Relaxed structures from a DFT study of Ti substituting for Co at the Σ11 (113)[1-10] symmetric tilt grain boundary in fluorite CoSi2

They can include metastable forms and reference structures, such as a clean host or a free molecule. Learned potentials proposed many of the starting structures, and made any amorphous part.

A periodic cell (Co59Si120Ti), relaxed in r2SCAN with the first 26 atoms held:
180
Lattice="9.3966 6.233 0 -5.638 6.233 0 0 0 24.167" pbc="T T T"
Si -1.751 3.025 0.036
Si 1.753 2.995 0.038
Si 3.632 9.229 0.038
Si 0.128 9.258 0.036
Si -3.774 4.719 1.103
Si 3.744 4.719 1.103
Si 0.012 4.784 1.135
Si 1.891 11.017 1.135
Si -1.89 6.442 1.382
Si 5.627 6.442 1.382
Si 0.009 0.153 1.489
Si 1.889 6.386 1.489
Si 1.903 6.186 22.574
Si 3.783 12.419 22.574
Si -1.891 6.326 22.694
Si 5.626 6.326 22.694
Co -0.003 2.228 22.853
Co 1.876 8.461 22.853
Si -3.765 4.527 23.04
Si 3.752 4.527 23.04
Si -0.001 4.692 23.037
Si 1.878 10.925 23.037
Co -3.831 6.83 24.094
Co 3.687 6.83 24.094
Co 0.06 6.886 24.142
Co 7.578 6.886 24.142
Co 1.869 4.041 2.047
Co -1.875 4.107 2.025
Co 5.645 4.108 2.027
Co 3.749 10.277 2.051
Si 1.882 1.766 2.289
Si 0 8.031 2.282
Si 3.759 7.999 2.287
Si 7.51 8.031 2.285
Si -0.016 3.483 3.279
Si 3.766 3.486 3.267
Si 1.867 9.723 3.285
Si 5.645 9.721 3.27
Co -0.007 1.209 3.476
Co -1.872 7.442 3.451
Co 1.876 7.445 3.482
Co 5.634 7.442 3.461
Si -1.888 5.199 4.042
Si 1.877 5.186 4.035
Si 5.639 5.198 4.043
Si 3.752 11.424 4.042
Si -3.757 6.878 4.71
Si -0.007 6.884 4.739
Si 3.759 6.878 4.725
Si 7.509 6.889 4.737
Co -3.761 4.63 5.241
Co -0.016 4.629 5.236
Co 3.762 4.621 5.236
Co 1.873 10.866 5.258
Si -0.016 2.324 5.545
Si -1.876 8.549 5.538
Si 1.879 8.555 5.536
Si 5.635 8.558 5.546
Si 1.865 4.045 6.393
Si -1.889 4.051 6.426
Si 5.631 4.062 6.425
Si 3.763 10.288 6.412
Co 1.871 1.74 6.715
Co 0.006 7.994 6.768
Co 3.756 7.973 6.752
Co 7.504 7.986 6.764
Si -3.776 5.729 7.239
Si -0.02 5.723 7.211
Si 3.779 5.72 7.207
Si 7.511 5.741 7.234
Si -0.002 1.186 7.938
Si -1.908 7.409 7.936
Si 1.886 7.418 7.921
Si 5.636 7.402 7.954
Co 1.879 5.191 8.442
Co -1.896 5.178 8.5
Co 3.743 11.399 8.507
Co 5.654 5.132 8.555
Si 1.878 2.85 8.659
Si -1.903 2.894 8.726
Si 0.002 9.063 8.709
Si 3.762 9.108 8.668
Si 3.742 4.515 9.521
Si -0.078 4.585 9.608
Si -3.699 4.616 9.69
Si 1.886 10.971 9.674
Co 0.027 2.334 9.982
Co -1.903 8.477 9.989
Co 5.568 8.534 10.001
Si 1.914 6.33 10.387
Si -0.007 0.076 10.503
Si -1.881 6.113 10.635
Si 5.612 6.334 10.566
Co 1.841 4.085 10.736
Si 0.065 7.661 10.797
Co 3.732 10.203 10.755
Si 1.878 1.563 10.941
Si 3.608 7.842 10.904
Si 7.518 7.986 10.95
Ti 5.621 3.908 11.149
Co -3.814 5.615 12.046
Co 7.612 5.723 12.032
Si 0.126 3.274 12.122
Co 0.035 5.661 12.148
Si 5.544 9.496 12.113
Si 3.418 3.263 12.182
Co 3.709 5.614 12.245
Si 2.13 9.574 12.266
Si 0.042 7.876 13.098
Si 1.873 1.464 13.226
Si 3.742 7.708 13.22
Si 7.537 7.797 13.186
Si -1.85 6.079 13.498
Si 5.659 6.066 13.532
Si 1.854 6.137 13.647
Si 3.748 12.35 13.592
Co 0.021 2.219 14.14
Co -1.875 8.393 14.116
Co 5.626 8.412 14.102
Co 1.9 8.451 14.194
Si -3.75 4.483 14.377
Si 0.007 4.508 14.387
Si 3.747 4.482 14.435
Si 1.899 10.731 14.473
Si -1.882 2.779 15.363
Si 1.889 2.779 15.39
Si -0.013 9.005 15.371
Si 3.792 9.009 15.401
Co 1.873 5.047 15.628
Co -1.882 5.056 15.553
Co 5.643 5.058 15.584
Co 3.784 11.296 15.598
Si 0.012 1.08 16.144
Si -1.869 7.299 16.139
Si 5.638 7.304 16.137
Si 1.882 7.296 16.161
Si -0.014 5.614 16.832
Si 7.525 5.623 16.84
Si -3.741 5.605 16.854
Si 3.768 5.606 16.858
Co 7.521 7.872 17.337
Co 1.894 1.626 17.353
Co -0.004 7.866 17.352
Co 3.769 7.862 17.362
Si -1.883 3.941 17.644
Si 1.885 3.925 17.669
Si 5.636 3.933 17.654
Si 3.775 10.167 17.66
Si 0.006 2.2 18.521
Si -1.874 8.429 18.541
Si 1.882 8.432 18.526
Si 5.65 8.427 18.537
Co -0.004 4.506 18.829
Co 1.886 10.741 18.824
Co -3.75 4.491 18.869
Co 3.764 4.491 18.869
Si -3.763 6.748 19.342
Si 0.008 6.75 19.341
Si 3.755 6.747 19.347
Si 7.527 6.754 19.334
Si 1.875 5.059 20.046
Si 5.65 5.06 20.05
Si 3.759 11.292 20.047
Si -1.871 5.061 20.054
Co 0.001 1.073 20.593
Co -1.876 7.296 20.598
Co 1.881 7.306 20.596
Co 5.644 7.295 20.596
Si -0.007 3.387 20.768
Si 3.766 3.35 20.834
Si 1.874 9.622 20.767
Si 5.646 9.583 20.833
Si 1.951 1.626 21.77
Si -0.079 7.88 21.788
Si 3.832 7.858 21.77
Si 7.44 7.879 21.789
Co 1.85 3.91 22.085
Co -1.854 3.96 22.101
Co 5.663 3.961 22.099
Co 3.73 10.141 22.085

A periodic cell (Co59Si120Ti), relaxed in r2SCAN with the first 26 atoms held:
180
Lattice="9.3966 6.233 0 -5.638 6.233 0 0 0 24.167" pbc="T T T"
Si -1.751 3.025 0.036
Si 1.753 2.995 0.038
Si 3.632 9.229 0.038
Si 0.128 9.258 0.036
Si -3.774 4.719 1.103
Si 3.744 4.719 1.103
Si 0.012 4.784 1.135
Si 1.891 11.017 1.135
Si -1.89 6.442 1.382
Si 5.627 6.442 1.382
Si 0.009 0.153 1.489
Si 1.889 6.386 1.489
Si 1.903 6.186 22.574
Si 3.783 12.419 22.574
Si -1.891 6.326 22.694
Si 5.626 6.326 22.694
Co -0.003 2.228 22.853
Co 1.876 8.461 22.853
Si -3.765 4.527 23.04
Si 3.752 4.527 23.04
Si -0.001 4.692 23.037
Si 1.878 10.925 23.037
Co -3.831 6.83 24.094
Co 3.687 6.83 24.094
Co 0.06 6.886 24.142
Co 7.578 6.886 24.142
Co -1.872 4.109 2.031
Co 5.644 4.108 2.031
Co 1.87 4.045 2.054
Co 3.749 10.278 2.053
Si 1.882 1.765 2.292
Si -0.002 8.031 2.285
Si 3.762 7.998 2.285
Si 7.518 8.03 2.288
Si -0.011 3.488 3.29
Si 3.767 3.487 3.275
Si 1.868 9.719 3.287
Si 5.647 9.717 3.271
Co 5.641 7.436 3.449
Co -0.002 1.209 3.486
Co -1.875 7.438 3.452
Co 1.878 7.442 3.477
Si 3.759 11.421 4.048
Si -1.878 5.195 4.056
Si 1.878 5.186 4.052
Si 5.639 5.193 4.055
Si -3.752 6.877 4.732
Si -0.003 6.882 4.734
Si 3.763 6.872 4.719
Si 7.508 6.881 4.736
Co -3.757 4.619 5.248
Co 0 4.63 5.264
Co 3.759 4.624 5.255
Co 1.878 10.859 5.258
Si 5.639 8.546 5.54
Si -1.875 8.552 5.545
Si 1.882 8.552 5.549
Si -0.006 2.326 5.554
Si 1.88 4.047 6.447
Si -1.88 4.053 6.438
Si 5.635 4.05 6.437
Si 3.759 10.281 6.428
Co 1.878 1.749 6.736
Co 0.006 7.984 6.744
Co 3.761 7.969 6.723
Co 7.509 7.982 6.751
Si -3.762 5.729 7.243
Si 0.012 5.728 7.262
Si 3.751 5.722 7.258
Si 7.523 5.726 7.252
Si 0.003 1.173 7.927
Si -1.881 7.412 7.923
Si 1.884 7.41 7.953
Si 5.629 7.409 7.954
Co -1.872 5.18 8.503
Co 1.882 5.161 8.528
Co 5.628 5.162 8.508
Co 3.763 11.394 8.508
Si -1.905 2.893 8.716
Si 1.88 2.877 8.729
Si 0.016 9.105 8.72
Si 3.761 9.074 8.671
Si -3.677 4.6 9.686
Si -0.015 4.599 9.694
Si 3.767 4.554 9.699
Si 1.809 10.821 9.663
Co -0.021 2.295 9.944
Co -1.872 8.475 9.952
Co 1.917 8.523 10.004
Co 5.603 8.528 10.001
Si 0.02 0.066 10.498
Si 1.901 6.128 10.573
Si 5.646 6.135 10.574
Si -1.916 6.178 10.581
Co 3.753 10.249 10.761
Si 0.025 7.843 10.886
Si 3.764 7.766 10.945
Si 7.489 7.867 10.899
Si 1.874 1.722 10.98
Si -0.334 3.307 11.977
Si 4.098 3.263 11.979
Co -3.851 5.615 12.014
Co 3.84 5.615 12.022
Co -0.048 5.717 11.987
Co 7.6 5.697 12.03
Si 2.013 9.499 12.104
Si 5.503 9.464 12.111
Ti 1.877 3.817 12.946
Si 1.862 1.343 13.237
Si 3.786 7.731 13.211
Si -0.013 7.808 13.175
Si 7.526 7.794 13.183
Si -1.884 6.06 13.484
Si 5.679 6.069 13.508
Si 1.877 6.217 13.559
Si 3.731 12.335 13.575
Co 0.002 2.225 14.122
Co -1.895 8.415 14.111
Co 1.886 8.437 14.111
Co 5.649 8.403 14.125
Si -3.763 4.457 14.385
Si 3.845 4.474 14.427
Si 1.881 10.715 14.388
Si -0.072 4.484 14.459
Si 1.884 2.73 15.413
Si -1.892 2.767 15.377
Si 0.004 8.997 15.372
Si 3.769 9 15.378
Co 1.886 5.032 15.521
Co 5.656 5.05 15.57
Co -1.899 5.06 15.56
Co 3.759 11.277 15.569
Si -0.01 1.063 16.122
Si -1.869 7.297 16.129
Si 1.887 7.29 16.132
Si 5.639 7.294 16.144
Si -3.766 5.596 16.847
Si 0.007 5.61 16.815
Si 3.76 5.599 16.834
Si 7.526 5.609 16.83
Co 1.88 1.619 17.341
Co 3.757 7.85 17.343
Co 0.005 7.854 17.334
Co 7.522 7.861 17.34
Si -1.891 3.934 17.647
Si 1.885 3.934 17.637
Si 5.641 3.927 17.65
Si 3.763 10.155 17.649
Si 0.002 2.196 18.522
Si -1.874 8.419 18.529
Si 1.881 8.43 18.521
Si 5.641 8.421 18.531
Co 0.004 4.508 18.807
Co 3.757 4.487 18.847
Co 1.883 10.738 18.822
Co -3.759 4.487 18.86
Si -3.766 6.745 19.338
Si 3.754 6.746 19.339
Si 0.007 6.751 19.337
Si 7.525 6.75 19.337
Si -1.87 5.059 20.043
Si 1.875 5.059 20.041
Si 5.643 5.058 20.043
Si 3.755 11.292 20.046
Co 0.002 1.075 20.593
Co -1.878 7.294 20.591
Co 1.881 7.304 20.592
Co 5.641 7.292 20.594
Si -0.006 3.392 20.76
Si 3.763 3.351 20.824
Si 1.873 9.62 20.766
Si 5.643 9.582 20.828
Si 1.952 1.624 21.769
Si -0.079 7.88 21.783
Si 3.831 7.858 21.767
Si 7.438 7.88 21.785
Co 1.849 3.909 22.081
Co -1.853 3.961 22.096
Co 5.662 3.961 22.096
Co 3.729 10.141 22.085

A periodic cell (Co59Si120Ti), relaxed in r2SCAN with the first 26 atoms held:
180
Lattice="9.3966 6.233 0 -5.638 6.233 0 0 0 24.167" pbc="T T T"
Si -1.751 3.025 0.036
Si 1.753 2.995 0.038
Si 3.632 9.229 0.038
Si 0.128 9.258 0.036
Si -3.774 4.719 1.103
Si 3.744 4.719 1.103
Si 0.012 4.784 1.135
Si 1.891 11.017 1.135
Si -1.89 6.442 1.382
Si 5.627 6.442 1.382
Si 0.009 0.153 1.489
Si 1.889 6.386 1.489
Si 1.903 6.186 22.574
Si 3.783 12.419 22.574
Si -1.891 6.326 22.694
Si 5.626 6.326 22.694
Co -0.003 2.228 22.853
Co 1.876 8.461 22.853
Si -3.765 4.527 23.04
Si 3.752 4.527 23.04
Si -0.001 4.692 23.037
Si 1.878 10.925 23.037
Co -3.831 6.83 24.094
Co 3.687 6.83 24.094
Co 0.06 6.886 24.142
Co 7.578 6.886 24.142
Co -1.872 4.108 2.032
Co 5.643 4.107 2.031
Co 1.87 4.043 2.054
Co 3.749 10.276 2.052
Si 1.884 1.763 2.291
Si -0.002 8.029 2.286
Si 3.762 7.997 2.286
Si 7.517 8.029 2.287
Si -0.011 3.487 3.291
Si 3.767 3.484 3.276
Si 1.867 9.714 3.283
Si 5.647 9.713 3.269
Co 5.64 7.433 3.448
Co -0.001 1.208 3.483
Co -1.874 7.436 3.454
Co 1.877 7.438 3.478
Si 1.88 5.183 4.05
Si 3.758 11.418 4.046
Si -1.874 5.191 4.058
Si 5.636 5.189 4.056
Si -3.753 6.87 4.729
Si -0.004 6.878 4.736
Si 3.764 6.866 4.716
Si 7.509 6.877 4.733
Co -3.757 4.613 5.245
Co 0.005 4.623 5.269
Co 3.756 4.616 5.262
Co 1.877 10.853 5.253
Si -1.871 8.54 5.548
Si 1.879 8.548 5.548
Si 5.636 8.54 5.542
Si -0.004 2.315 5.552
Si -1.883 4.041 6.431
Si 1.882 4.045 6.449
Si 5.638 4.039 6.435
Si 3.758 10.266 6.418
Co 1.879 1.733 6.741
Co 3.754 7.952 6.726
Co 7.51 7.975 6.75
Co 0.01 7.969 6.757
Si -3.765 5.714 7.239
Si 7.52 5.719 7.241
Si 0.024 5.716 7.263
Si 3.743 5.712 7.261
Si -0.013 1.166 7.941
Si -1.868 7.4 7.944
Si 5.629 7.404 7.95
Si 1.887 7.394 7.959
Co -1.872 5.161 8.497
Co 5.632 5.162 8.504
Co 3.753 11.383 8.491
Co 1.886 5.131 8.578
Si 1.884 2.828 8.68
Si -1.897 2.869 8.719
Si 0.008 9.099 8.727
Si 3.762 9.071 8.666
Si -3.689 4.577 9.659
Si -0.071 4.58 9.653
Si 3.845 4.56 9.68
Si 1.812 10.823 9.656
Co -0.009 2.303 9.977
Co -1.882 8.488 9.981
Co 1.913 8.54 10.008
Co 5.61 8.517 9.997
Si 1.88 6.306 10.521
Si 9.341 6.267 10.474
Si -1.869 6.138 10.587
Si 5.663 6.148 10.587
Si 1.876 1.408 10.846
Co 3.761 10.235 10.757
Si 0.011 7.912 10.941
Si 7.49 7.913 10.936
Si 3.785 7.788 10.965
Ti 1.879 3.893 11.143
Co 7.606 5.695 12.029
Si 4.071 3.241 12.145
Si -0.307 3.286 12.144
Co -3.847 5.638 12.07
Co 3.842 5.603 12.089
Co -0.051 5.707 12.054
Si 2.022 9.502 12.119
Si 5.502 9.474 12.114
Si 1.862 1.661 13.115
Si -0.002 7.747 13.223
Si 3.772 7.704 13.227
Si 7.526 7.768 13.212
Si -1.933 6.107 13.497
Si 1.892 6.051 13.524
Si 5.671 6.06 13.523
Si 3.779 12.393 13.582
Co -1.886 8.407 14.144
Co 1.888 8.417 14.114
Co 5.645 8.418 14.123
Co -0.009 2.233 14.155
Si -3.757 4.493 14.36
Si -0.02 4.524 14.408
Si 3.772 4.476 14.414
Si 1.888 10.719 14.379
Si -1.902 2.793 15.384
Si 1.881 2.78 15.374
Si 0.014 9.003 15.379
Si 3.768 9.007 15.372
Co 5.653 5.049 15.569
Co -1.9 5.078 15.558
Co 1.883 5.062 15.572
Co 3.763 11.29 15.56
Si 0.003 1.075 16.137
Si 1.883 7.307 16.139
Si 5.639 7.301 16.14
Si -1.884 7.31 16.154
Si -3.764 5.609 16.846
Si -0.006 5.621 16.816
Si 3.768 5.607 16.839
Si 7.525 5.618 16.823
Co 0.002 7.868 17.348
Co 3.762 7.865 17.345
Co 7.519 7.87 17.342
Co 1.877 1.633 17.35
Si -1.89 3.946 17.643
Si 1.883 3.937 17.641
Si 5.638 3.938 17.649
Si 3.765 10.169 17.64
Si -0.001 2.206 18.521
Si -1.878 8.431 18.533
Si 1.883 8.434 18.521
Si 5.641 8.428 18.532
Co -0.001 4.513 18.813
Co 1.885 10.744 18.819
Co -3.759 4.493 18.86
Co 3.76 4.495 18.855
Si -3.766 6.75 19.338
Si 0.007 6.754 19.339
Si 3.753 6.751 19.336
Si 7.524 6.755 19.336
Si -1.873 5.062 20.046
Si 1.874 5.062 20.04
Si 5.646 5.061 20.044
Si 3.755 11.295 20.045
Co 0 1.077 20.592
Co -1.877 7.297 20.593
Co 1.881 7.308 20.593
Co 5.64 7.296 20.594
Si -0.007 3.394 20.762
Si 3.763 3.354 20.827
Si 1.874 9.625 20.764
Si 5.643 9.586 20.828
Si 1.952 1.626 21.769
Si -0.08 7.882 21.786
Si 3.831 7.859 21.769
Si 7.438 7.881 21.785
Co 1.849 3.911 22.082
Co -1.854 3.962 22.097
Co 5.663 3.962 22.096
Co 3.729 10.143 22.084

A slab (Co59Si120Ti, net moment 0.6 μB), relaxed in r2SCAN with the first 26 atoms held:
180
Lattice="9.3966 6.233 0 -5.638 6.233 0 0 0 36.9" pbc="T T F"
Si 1.898 6.158 16.86
Si 3.777 12.391 16.86
Si -1.894 6.297 16.988
Si 5.623 6.297 16.988
Co -0.006 2.196 17.152
Co 1.874 8.429 17.152
Si -3.769 4.502 17.34
Si 3.748 4.502 17.34
Si -0.004 4.662 17.339
Si 1.875 10.895 17.339
Co -3.834 6.801 18.39
Co 3.683 6.801 18.39
Co 0.057 6.857 18.439
Co 7.574 6.857 18.439
Si -1.757 2.994 18.504
Si 1.75 2.966 18.503
Si 0.123 9.226 18.504
Si 3.63 9.199 18.503
Si -3.775 4.689 19.567
Si 3.742 4.689 19.567
Si 0.009 4.753 19.599
Si 1.889 10.986 19.599
Si -1.894 6.41 19.857
Si 5.624 6.41 19.857
Si 0.006 0.122 19.954
Si 1.886 6.355 19.954
Si -0.046 3.308 6.502
Si 1.834 9.541 6.503
Co 0.043 5.592 6.836
Co 7.56 5.592 6.836
Si 0.107 7.9 7.226
Si 7.625 7.9 7.226
Si 1.733 1.738 7.258
Si 3.613 7.971 7.258
Si -1.784 6.137 7.973
Si 5.734 6.137 7.972
Si -5.604 6.227 7.971
Si 1.913 6.227 7.971
Co -1.922 8.365 8.243
Co 5.595 8.365 8.243
Co -0.018 2.237 8.614
Co 1.861 8.47 8.615
Si -3.781 4.382 8.699
Si 3.736 4.382 8.699
Si 0.026 4.477 8.771
Si 1.905 10.71 8.771
Si -1.976 2.722 9.588
Si 1.93 2.734 9.624
Si -0.097 8.955 9.588
Si 3.809 8.967 9.623
Co -1.923 5.003 9.906
Co 1.917 5.003 9.946
Co 5.594 5.003 9.905
Co 3.797 11.236 9.946
Si -1.897 7.275 10.334
Si 5.621 7.275 10.334
Si -0.006 0.996 10.457
Si 1.873 7.228 10.457
Si -0.017 5.571 11.121
Si 7.5 5.571 11.12
Si -3.75 5.572 11.176
Si 3.767 5.572 11.176
Co 1.9 1.592 11.617
Co -0.039 7.818 11.598
Co 3.779 7.826 11.616
Co 7.478 7.818 11.599
Si -1.896 3.873 11.955
Si 1.89 3.88 11.967
Si 5.621 3.873 11.955
Si 3.769 10.113 11.966
Si -0.014 2.16 12.794
Si -1.883 8.397 12.834
Si 1.866 8.393 12.794
Si 5.634 8.397 12.834
Co -0.008 4.466 13.11
Co 1.871 10.7 13.11
Co -3.758 4.452 13.177
Co 3.759 4.452 13.177
Si -3.767 6.714 13.621
Si 0 6.715 13.613
Si 3.751 6.714 13.621
Si 7.517 6.715 13.613
Si -1.875 5.024 14.346
Si 1.865 5.026 14.338
Si 5.642 5.024 14.346
Si 3.744 11.259 14.338
Co -0.007 1.048 14.875
Co -1.88 7.261 14.885
Co 1.873 7.281 14.874
Co 5.637 7.261 14.885
Si 3.762 3.315 15.136
Si -0.011 3.357 15.059
Si 5.642 9.548 15.136
Si 1.869 9.59 15.059
Si 1.946 1.595 16.058
Si 3.825 7.828 16.057
Si -0.081 7.85 16.075
Si 7.436 7.85 16.076
Co -1.856 3.929 16.4
Co 1.845 3.88 16.38
Co 5.661 3.929 16.4
Co 3.724 10.113 16.38
Co 1.869 4.016 20.519
Co -1.874 4.081 20.501
Co 5.639 4.077 20.5
Co 3.747 10.247 20.514
Si 1.882 1.738 20.762
Si -0.009 7.999 20.759
Si 3.757 7.97 20.76
Si 7.516 8 20.757
Si 1.865 9.681 21.74
Si 5.643 9.685 21.732
Si -0.009 3.461 21.756
Si 3.761 3.462 21.754
Co 0.002 1.183 21.949
Co -1.882 7.415 21.936
Co 1.872 7.41 21.948
Co 5.639 7.41 21.926
Si -1.878 5.174 22.526
Si 1.878 5.16 22.515
Si 5.622 5.167 22.523
Si 3.756 11.402 22.501
Si 3.759 6.842 23.19
Si -3.756 6.86 23.23
Si -0.006 6.861 23.226
Si 7.515 6.857 23.212
Co -3.766 4.589 23.701
Co 0.011 4.606 23.725
Co 3.743 4.596 23.738
Co 1.875 10.831 23.693
Si 0.004 2.302 24.012
Si -1.888 8.523 24.039
Si 1.864 8.532 24.014
Si 5.63 8.518 24.018
Si -1.88 4.014 24.861
Si 1.874 4.037 24.948
Si 5.641 4.023 24.889
Si 3.749 10.238 24.861
Co 3.724 7.923 25.202
Co 0.012 7.967 25.247
Co 7.541 7.973 25.223
Co 1.851 1.74 25.256
Si -3.765 5.72 25.677
Si 0.056 5.724 25.709
Si 3.724 5.695 25.741
Si 7.538 5.723 25.672
Si -1.883 7.42 26.446
Si 5.642 7.396 26.387
Si -0.02 1.173 26.505
Si 1.87 7.394 26.507
Co -1.835 5.166 26.852
Co 5.677 5.174 26.894
Co 3.738 11.371 26.904
Co 1.851 5.126 27.069
Si 3.732 9.075 27.122
Si 1.835 2.796 27.232
Si -1.858 2.854 27.225
Si 0.005 9.113 27.233
Si -3.687 4.579 27.956
Si -0.146 4.56 28.147
Si 3.876 4.612 28.076
Si 1.829 10.82 28.13
Co 5.589 8.582 28.293
Co -1.913 8.557 28.433
Co 1.909 8.595 28.493
Co -0.048 2.273 28.617
Si 0.034 0.036 28.909
Si -1.881 6.283 28.91
Si 5.681 6.308 28.944
Si 1.882 6.427 29.067
Co 3.808 10.188 29.181
Ti 1.833 3.979 29.536
Si -0.015 8.077 29.546
Si 7.382 7.989 29.568
Si 3.815 7.934 29.674
Si 1.93 1.553 29.786
Co -3.749 5.577 29.935
Co 3.823 5.697 30.042
Si 5.778 9.64 30.41
Si 4.151 3.498 30.489

A slab (Co59Si120Ti, net moment 1.2 μB), relaxed in r2SCAN with the first 26 atoms held:
180
Lattice="9.3966 6.233 0 -5.638 6.233 0 0 0 36.9" pbc="T T F"
Si 1.898 6.158 16.86
Si 3.777 12.391 16.86
Si -1.894 6.297 16.988
Si 5.623 6.297 16.988
Co -0.006 2.196 17.152
Co 1.874 8.429 17.152
Si -3.769 4.502 17.34
Si 3.748 4.502 17.34
Si -0.004 4.662 17.339
Si 1.875 10.895 17.339
Co -3.834 6.801 18.39
Co 3.683 6.801 18.39
Co 0.057 6.857 18.439
Co 7.574 6.857 18.439
Si -1.757 2.994 18.504
Si 1.75 2.966 18.503
Si 0.123 9.226 18.504
Si 3.63 9.199 18.503
Si -3.775 4.689 19.567
Si 3.742 4.689 19.567
Si 0.009 4.753 19.599
Si 1.889 10.986 19.599
Si -1.894 6.41 19.857
Si 5.624 6.41 19.857
Si 0.006 0.122 19.954
Si 1.886 6.355 19.954
Si 1.989 9.127 6.196
Si -0.036 3.195 6.557
Co 0.039 5.448 6.854
Si 0.03 7.647 7.097
Ti 5.63 3.86 7.235
Si 1.686 1.664 7.316
Si 3.636 7.812 7.273
Si 7.668 7.921 7.331
Si 5.632 6.221 7.757
Si -0.017 0.116 8.045
Si -1.834 6.086 7.961
Si 1.893 6.173 7.953
Co -1.91 8.347 8.223
Co 5.602 8.358 8.286
Co 1.811 8.47 8.473
Si -3.744 4.368 8.723
Si 3.656 4.39 8.689
Si 1.944 10.701 8.747
Co -0.022 2.299 8.799
Si 0.016 4.497 8.822
Si -2.029 2.749 9.638
Si 1.985 2.733 9.639
Si -0.079 8.913 9.63
Si 3.754 8.948 9.585
Co 5.607 4.998 9.806
Co 3.773 11.224 9.877
Co -1.909 5.014 9.966
Co 1.926 5.026 9.959
Si -1.894 7.272 10.34
Si 5.618 7.251 10.332
Si 1.868 7.285 10.403
Si 0.008 0.937 10.528
Si 7.473 5.559 11.1
Si -3.773 5.56 11.171
Si 0.003 5.584 11.152
Si 3.801 5.574 11.161
Co 1.901 1.594 11.628
Co -0.034 7.829 11.604
Co 3.776 7.822 11.593
Co 7.484 7.807 11.607
Si 5.628 3.893 11.915
Si 3.764 10.11 11.937
Si -1.895 3.865 11.992
Si 1.892 3.884 11.982
Si -0.011 2.161 12.815
Si -1.879 8.399 12.84
Si 1.874 8.392 12.788
Si 5.627 8.393 12.821
Co -0.004 4.461 13.128
Co 1.872 10.705 13.098
Co -3.771 4.451 13.172
Co 3.773 4.462 13.163
Si -3.763 6.711 13.63
Si 0 6.717 13.608
Si 3.748 6.723 13.609
Si 7.517 6.714 13.626
Si -1.879 5.027 14.35
Si 1.876 5.031 14.334
Si 5.647 5.023 14.345
Si 3.738 11.256 14.339
Co -0.004 1.043 14.879
Co -1.878 7.263 14.889
Co 1.871 7.282 14.873
Co 5.635 7.261 14.879
Si 1.87 9.593 15.05
Si 3.768 3.319 15.13
Si -0.013 3.353 15.07
Si 5.637 9.547 15.133
Si 1.948 1.595 16.063
Si 3.823 7.829 16.054
Si 7.434 7.85 16.075
Si -0.081 7.851 16.079
Co -1.859 3.928 16.399
Co 1.847 3.881 16.377
Co 5.662 3.929 16.399
Co 3.723 10.111 16.381
Co 1.869 4.015 20.517
Co -1.876 4.078 20.499
Co 5.64 4.079 20.498
Co 3.748 10.249 20.518
Si 1.878 1.738 20.76
Si -0.006 8 20.758
Si 3.758 7.971 20.759
Si 7.511 7.999 20.757
Si -0.013 3.453 21.745
Si 3.764 3.459 21.744
Si 1.866 9.687 21.745
Si 5.643 9.692 21.744
Co -0.004 1.18 21.95
Co -1.881 7.415 21.931
Co 1.876 7.413 21.949
Co 5.636 7.415 21.93
Si -1.887 5.171 22.52
Si 1.877 5.164 22.509
Si 5.63 5.171 22.52
Si 3.756 11.397 22.509
Si -3.758 6.849 23.203
Si 3.76 6.848 23.203
Si -0.006 6.861 23.22
Si 7.511 6.861 23.221
Co -3.765 4.593 23.724
Co -0.001 4.601 23.704
Co 3.752 4.593 23.724
Co 1.878 10.835 23.704
Si -0.01 2.301 24.013
Si -1.891 8.521 24.029
Si 1.87 8.535 24.013
Si 5.626 8.521 24.029
Si -1.874 4.027 24.89
Si 1.869 4.009 24.887
Si 5.643 4.027 24.89
Si 3.748 10.243 24.887
Co 1.844 1.705 25.224
Co 3.723 7.938 25.224
Co 0.012 7.976 25.238
Co 7.529 7.976 25.238
Si -3.77 5.705 25.711
Si 0.033 5.728 25.675
Si 3.747 5.705 25.711
Si 7.55 5.729 25.675
Si -1.886 7.408 26.418
Si 5.631 7.408 26.418
Si -0.024 1.167 26.505
Si 1.855 7.4 26.505
Co 1.842 5.126 26.946
Co -1.815 5.177 26.904
Co 5.702 5.177 26.904
Co 3.721 11.359 26.946
Si 1.808 2.824 27.175
Si -1.876 2.875 27.232
Si 0.004 9.108 27.231
Si 3.688 9.057 27.175
Si -3.681 4.613 28.012
Si 3.836 4.613 28.012
Si -0.068 4.551 28.166
Si 1.812 10.784 28.166
Co -1.944 8.599 28.337
Co 5.573 8.599 28.337
Co -0.043 2.299 28.575
Co 1.837 8.533 28.575
Si 0.011 0.061 28.933
Si -1.862 6.331 28.938
Si 1.89 6.294 28.932
Si 5.655 6.331 28.938
Co 1.913 3.968 29.229
Co 3.792 10.201 29.229
Si 1.911 1.695 29.65
Si -0.124 8.047 29.569
Si 7.393 8.047 29.569
Si 3.791 7.928 29.65
Co -3.761 5.688 29.964
Co 3.756 5.688 29.964
Si 3.923 3.506 30.415
Si 5.802 9.738 30.415
